Relaxed crystal structures

Bi2SbS4Br (C2/m), relaxed in r2SCAN+rVV10:
{"group": "C2/m", "cell": {"a": 12.74, "b": 3.976, "c": 8.444, "beta": 113.22}, "sites": [["Bi", "4i", 0.2082, 0, 0.7216], ["Sb", "2a", 0, 0, 0], ["S", "4i", 0.1648, 0, 0.3273], ["S", "4i", 0.369, 0, 0.0551], ["Br", "2d", 0, 0.5, 0.5]]}

Bi8MoSb3S16Br4 (P-1), relaxed in r2SCAN+rVV10:
{"group": "P-1", "cell": {"a": 7.928, "b": 9.361, "c": 12.576, "alpha": 68.73, "beta": 89.96, "gamma": 64.95}, "sites": [["Bi", "2i", 0.1058, 0.2838, 0.7134], ["Bi", "2i", 0.137, 0.7257, 0.7972], ["Bi", "2i", 0.3617, 0.2775, 0.2066], ["Bi", "2i", 0.3818, 0.7301, 0.2884], ["Mo", "1a", 0, 0, 0], ["Sb", "1d", 0.5, 0, 0], ["Sb", "2i", 0.2501, 0.0003, 0.4962], ["S", "2i", 0.0374, 0.9448, 0.3705], ["S", "2i", 0.0855, 0.3325, 0.3292], ["S", "2i", 0.1538, 0.6947, 0.1506], ["S", "2i", 0.2051, 0.0537, 0.1184], ["S", "2i", 0.257, 0.9506, 0.8775], ["S", "2i", 0.3386, 0.3268, 0.8379], ["S", "2i", 0.4134, 0.6764, 0.6657], ["S", "2i", 0.4828, 0.0556, 0.636], ["Br", "1c", 0, 0.5, 0], ["Br", "1e", 0.5, 0.5, 0], ["Br", "2i", 0.2506, 0.5008, 0.4987]]}

Bi8OsSb3S16Br4 (C2/m), relaxed in r2SCAN+rVV10:
{"group": "C2/m", "cell": {"a": 16.958, "b": 7.884, "c": 12.483, "beta": 113.33}, "sites": [["Bi", "4i", 0.1371, 0, 0.8005], ["Bi", "4i", 0.3598, 0, 0.2048], ["Bi", "8j", 0.1394, 0.2463, 0.2877], ["Os", "2a", 0, 0, 0], ["Sb", "2b", 0, 0.5, 0], ["Sb", "4h", 0, 0.2501, 0.5], ["S", "4i", 0.0269, 0, 0.3692], ["S", "4i", 0.146, 0, 0.1437], ["S", "4i", 0.3378, 0, 0.841], ["S", "4i", 0.4733, 0, 0.6402], ["S", "8j", 0.023, 0.2227, 0.8845], ["S", "8j", 0.1645, 0.2505, 0.6691], ["Br", "4e", 0.25, 0.25, 0], ["Br", "4i", 0.2487, 0, 0.4935]]}

Bi8FeSb3S16Br4 (P-1), relaxed in r2SCAN+rVV10:
{"group": "P-1", "cell": {"a": 7.881, "b": 9.428, "c": 12.533, "alpha": 111.74, "beta": 90.02, "gamma": 114.69}, "sites": [["Bi", "2i", 0.1072, 0.7236, 0.7161], ["Bi", "2i", 0.1357, 0.2718, 0.7963], ["Bi", "2i", 0.3657, 0.7309, 0.2051], ["Bi", "2i", 0.3791, 0.2687, 0.2851], ["Fe", "1a", 0, 0, 0], ["Sb", "1d", 0.5, 0, 0], ["Sb", "2i", 0.251, 0.0001, 0.4973], ["S", "2i", 0.0348, 0.0573, 0.3695], ["S", "2i", 0.0887, 0.6716, 0.3293], ["S", "2i", 0.1509, 0.3009, 0.1467], ["S", "2i", 0.2062, 0.9448, 0.1169], ["S", "2i", 0.2616, 0.053, 0.8797], ["S", "2i", 0.3389, 0.6756, 0.8396], ["S", "2i", 0.4144, 0.3237, 0.6678], ["S", "2i", 0.477, 0.9406, 0.6327], ["Br", "1c", 0, 0.5, 0], ["Br", "1e", 0.5, 0.5, 0], ["Br", "2i", 0.2505, 0.4992, 0.5003]]}

Bi8OsSb3S16Br4 (P-1), relaxed in r2SCANh:
{"group": "P-1", "cell": {"a": 7.818, "b": 9.977, "c": 12.509, "alpha": 66.99, "beta": 71.8, "gamma": 67.02}, "sites": [["Bi", "2i", 0.1171, 0.9673, 0.2904], ["Bi", "2i", 0.1259, 0.5504, 0.1985], ["Bi", "2i", 0.3701, 0.4633, 0.7948], ["Bi", "2i", 0.376, 0.0293, 0.711], ["Os", "1a", 0, 0, 0], ["Sb", "1d", 0.5, 0, 0], ["Sb", "2i", 0.2495, 0.5055, 0.4945], ["S", "2i", 0.0224, 0.3153, 0.6261], ["S", "2i", 0.0942, 0.6339, 0.6763], ["S", "2i", 0.1375, 0.8748, 0.8498], ["S", "2i", 0.2008, 0.1593, 0.8872], ["S", "2i", 0.2456, 0.842, 0.1124], ["S", "2i", 0.347, 0.141, 0.1677], ["S", "2i", 0.4047, 0.3665, 0.3216], ["S", "2i", 0.4645, 0.6902, 0.3661], ["Br", "1c", 0, 0.5, 0], ["Br", "1e", 0.5, 0.5, 0], ["Br", "2i", 0.2504, 0.9849, 0.5149]]}

Bi8WSb3S16Br4 (P-1), relaxed in r2SCAN+rVV10:
{"group": "P-1", "cell": {"a": 7.94, "b": 9.349, "c": 12.556, "alpha": 111.12, "beta": 90.07, "gamma": 115.12}, "sites": [["Bi", "2i", 0.1122, 0.7296, 0.7109], ["Bi", "2i", 0.1377, 0.2748, 0.7981], ["Bi", "2i", 0.36, 0.7211, 0.206], ["Bi", "2i", 0.3908, 0.2857, 0.2869], ["W", "1a", 0, 0, 0], ["Sb", "1d", 0.5, 0, 0], ["Sb", "2i", 0.2503, 0.0004, 0.504], ["S", "2i", 0.0164, 0.0545, 0.3707], ["S", "2i", 0.0899, 0.6764, 0.3343], ["S", "2i", 0.1496, 0.3018, 0.1487], ["S", "2i", 0.205, 0.9515, 0.1211], ["S", "2i", 0.2553, 0.0529, 0.8831], ["S", "2i", 0.3343, 0.6732, 0.838], ["S", "2i", 0.4188, 0.3337, 0.6715], ["S", "2i", 0.4605, 0.9449, 0.6376], ["Br", "1c", 0, 0.5, 0], ["Br", "1e", 0.5, 0.5, 0], ["Br", "2i", 0.2484, 0.4985, 0.4978]]}

Bi8MnSb3S16Br4 (P-1), relaxed in r2SCAN+rVV10:
{"group": "P-1", "cell": {"a": 7.892, "b": 9.422, "c": 12.57, "alpha": 111.8, "beta": 90.1, "gamma": 114.75}, "sites": [["Bi", "2i", 0.1071, 0.7225, 0.7146], ["Bi", "2i", 0.1355, 0.272, 0.7951], ["Bi", "2i", 0.3666, 0.7315, 0.2039], ["Bi", "2i", 0.3791, 0.2698, 0.2863], ["Mn", "1a", 0, 0, 0], ["Sb", "1d", 0.5, 0, 0], ["Sb", "2i", 0.2513, 0.9996, 0.4973], ["S", "2i", 0.036, 0.0579, 0.3672], ["S", "2i", 0.0879, 0.6725, 0.3299], ["S", "2i", 0.1522, 0.3045, 0.1514], ["S", "2i", 0.2176, 0.9445, 0.1198], ["S", "2i", 0.2754, 0.0536, 0.8755], ["S", "2i", 0.3401, 0.678, 0.8416], ["S", "2i", 0.4122, 0.3228, 0.6674], ["S", "2i", 0.4777, 0.9414, 0.6279], ["Br", "1c", 0, 0.5, 0], ["Br", "1e", 0.5, 0.5, 0], ["Br", "2i", 0.2502, 0.4985, 0.4988]]}

Bi8RuSb3S16Br4 (C2/m), relaxed in r2SCAN+rVV10:
{"group": "C2/m", "cell": {"a": 17.002, "b": 7.871, "c": 12.482, "beta": 113.48}, "sites": [["Bi", "4i", 0.1359, 0, 0.8002], ["Bi", "4i", 0.3607, 0, 0.205], ["Bi", "8j", 0.1389, 0.2455, 0.2867], ["Ru", "2a", 0, 0, 0], ["Sb", "2b", 0, 0.5, 0], ["Sb", "4h", 0, 0.2506, 0.5], ["S", "4i", 0.0276, 0, 0.3689], ["S", "4i", 0.1472, 0, 0.1444], ["S", "4i", 0.3381, 0, 0.8415], ["S", "4i", 0.4729, 0, 0.6383], ["S", "8j", 0.0234, 0.225, 0.884], ["S", "8j", 0.1642, 0.2503, 0.6692], ["Br", "4e", 0.25, 0.25, 0], ["Br", "4i", 0.2491, 0, 0.4948]]}

Bi8CrSb3S16Br4 (C2/m), relaxed in r2SCAN+rVV10:
{"group": "C2/m", "cell": {"a": 17.157, "b": 7.878, "c": 12.528, "beta": 114.14}, "sites": [["Bi", "4i", 0.1357, 0, 0.798], ["Bi", "4i", 0.3644, 0, 0.2067], ["Bi", "8j", 0.1363, 0.2455, 0.2848], ["Cr", "2a", 0, 0, 0], ["Sb", "2b", 0, 0.5, 0], ["Sb", "4h", 0, 0.25, 0.5], ["S", "4i", 0.0282, 0, 0.3718], ["S", "4i", 0.1489, 0, 0.1454], ["S", "4i", 0.3372, 0, 0.8384], ["S", "4i", 0.4707, 0, 0.6361], ["S", "8j", 0.0264, 0.227, 0.8825], ["S", "8j", 0.1632, 0.2527, 0.6693], ["Br", "4e", 0.25, 0.25, 0], ["Br", "4i", 0.2496, 0, 0.4994]]}
